Relaxed structures: R-3c AlF3(10-14) on Pm-3m PbTiO3(110)

2 cells of AlF3(10-14) on 3 of PbTiO3(110), with [20-2-1] along [1-11]; the film is strained by +0.4% and −1.7% in the plane and −0.3% along its normal. The learned potential PET-MAD placed the film on the substrate, for up to three pairs of terminations. DFT then relaxed up to 6 Å on each side of the interface, with the rest of the substrate held and the rest of the film rigid, and the same atoms of each slab alone.

The strained slab of R-3c AlF3(10-14) alone (32 Al and 96 F atoms), relaxed in r2SCAN+rVV10:
128
Lattice="3.9296 5.5573 0 -7.8592 5.5573 0 0 0 33.6" pbc="T T F"
F -1.597 4.081 6.728
F -2.265 8.724 6.728
F 1.774 5.81 6.826
F -5.68 6.918 6.822
Al -0.826 3.866 8.164
F -5.246 4.927 8.242
F -0.25 5.562 8.24
Al 1.235 6.564 8.187
Al -4.795 6.66 8.186
Al -2.723 9.377 8.166
F -1.317 2.142 8.253
F -4.185 8.337 8.257
F 0.671 3.361 9.028
F -3.274 6.148 9.019
F 0.242 7.826 9.019
F -3.698 10.622 9.029
F -1.795 4.173 9.613
F -2.11 8.562 9.614
F 1.807 5.783 9.661
F -5.721 6.936 9.661
F -0.154 1.515 10.613
Al 1.256 2.612 10.594
F -4.081 4.288 10.596
Al -2.676 5.391 10.577
Al 3.263 5.362 10.596
F -1.238 6.447 10.598
Al -0.668 8.138 10.578
F -5.163 9.226 10.612
F -3.603 6.582 11.549
F 0.765 7.659 11.549
F 0.329 3.808 11.552
F -3.158 10.448 11.553
F -2.041 4.606 12.09
F 2.32 5.692 12.112
F -5.979 7.386 12.108
F -1.619 8.474 12.092
F -1.145 2.42 13.075
Al -0.596 4.116 13.073
F -5.074 5.199 13.075
F -0.05 5.813 13.069
Al -4.526 6.895 13.073
Al 1.368 6.895 13.073
F -3.98 8.591 13.069
Al -2.562 9.674 13.073
F -3.497 2.52 14.063
F 0.834 3.631 14.063
F -7.426 5.299 14.063
F -3.096 6.41 14.063
F -1.545 4.438 14.57
F 1.982 6.106 14.572
F -5.474 7.216 14.57
F -1.947 8.885 14.572
F 0.031 1.759 15.557
Al 1.449 2.842 15.561
F -3.899 4.538 15.557
Al -2.481 5.62 15.561
Al 3.414 5.62 15.56
F -1.063 6.703 15.562
Al -0.515 8.399 15.56
F -4.993 9.482 15.562
F -3.015 2.357 16.551
F 0.514 4.024 16.55
F -6.944 5.135 16.551
F -3.416 6.802 16.55
F -1.866 4.831 17.059
F 2.466 5.941 17.058
F -5.796 7.61 17.059
F -1.464 8.72 17.058
F -0.983 2.649 18.05
Al -0.435 4.345 18.048
F -4.912 5.428 18.05
F 0.112 6.042 18.044
Al -4.364 7.124 18.048
Al 1.53 7.124 18.048
F -3.818 8.82 18.044
Al -2.4 9.903 18.048
F -3.335 2.749 19.038
F 0.996 3.86 19.038
F -7.264 5.528 19.038
F -2.934 6.639 19.038
F -1.383 4.667 19.546
F 2.144 6.335 19.547
F -5.312 7.445 19.546
F -1.785 9.114 19.547
Al -0.354 0.291 20.536
F 0.193 1.988 20.532
Al -4.283 3.07 20.536
Al 1.611 3.071 20.536
F -3.737 4.767 20.532
Al -2.319 5.849 20.536
F -0.902 6.932 20.538
F -4.831 9.71 20.538
F -2.837 2.607 21.523
F 0.672 4.274 21.507
F -6.766 5.386 21.523
F -3.258 7.053 21.507
F -1.713 5.091 22.063
F 2.65 6.173 22.052
F -5.642 7.87 22.063
F -1.279 8.951 22.052
Al -2.213 1.811 23.025
F -0.795 2.896 22.998
Al -6.143 4.589 23.025
Al -0.269 4.6 23.021
F -4.724 5.674 22.998
F 0.279 6.301 22.994
Al -4.199 7.378 23.021
F -3.65 9.08 22.994
F -3.074 3.031 24.005
F 1.177 4.196 23.993
F -7.004 5.81 24.005
F -2.753 6.974 23.993
F -1.156 4.897 24.579
F 2.29 6.627 24.585
F -5.086 7.676 24.579
F -1.64 9.405 24.585
F 0.386 2.267 25.311
F -3.544 5.046 25.311
F -0.682 7.191 25.319
F -4.612 9.969 25.319
Al -0.157 0.565 25.442
Al -4.087 3.343 25.442
Al 1.798 3.354 25.437
Al -2.132 6.133 25.437
F 0.301 0.448 27.016
F -3.629 3.226 27.016
F 1.445 3.833 26.969
F -2.484 6.612 26.969
